Relaxed crystal structures

YTi2Ir2 (I4/mmm), relaxed in r2SCAN:
{"group": "I4/mmm", "cell": {"a": 4.232, "c": 10.71}, "sites": [["Y", "2a", 0, 0, 0], ["Ti", "4d", 0, 0.5, 0.25], ["Ir", "4e", 0, 0, 0.3804]]}

LiTi2Ir3 (P4/mmm), relaxed in r2SCAN:
{"group": "P4/mmm", "cell": {"a": 3.08, "c": 8.823}, "sites": [["Li", "1a", 0, 0, 0], ["Ti", "2g", 0, 0, 0.3163], ["Ir", "1d", 0.5, 0.5, 0.5], ["Ir", "2h", 0.5, 0.5, 0.1605]]}

LiTi2Ir3 (P-3m1), relaxed in r2SCAN:
{"group": "P-3m1", "cell": {"a": 4.276, "c": 5.276}, "sites": [["Li", "1a", 0, 0, 0], ["Ti", "2d", "1/3", "2/3", 0.6822], ["Ir", "1b", 0, 0, 0.5], ["Ir", "2d", "1/3", "2/3", 0.1716]]}

MgTi2Ir3 (P-3m1), relaxed in r2SCAN:
{"group": "P-3m1", "cell": {"a": 4.367, "c": 5.378}, "sites": [["Mg", "1a", 0, 0, 0], ["Ti", "2d", "1/3", "2/3", 0.6775], ["Ir", "1b", 0, 0, 0.5], ["Ir", "2d", "1/3", "2/3", 0.1794]]}
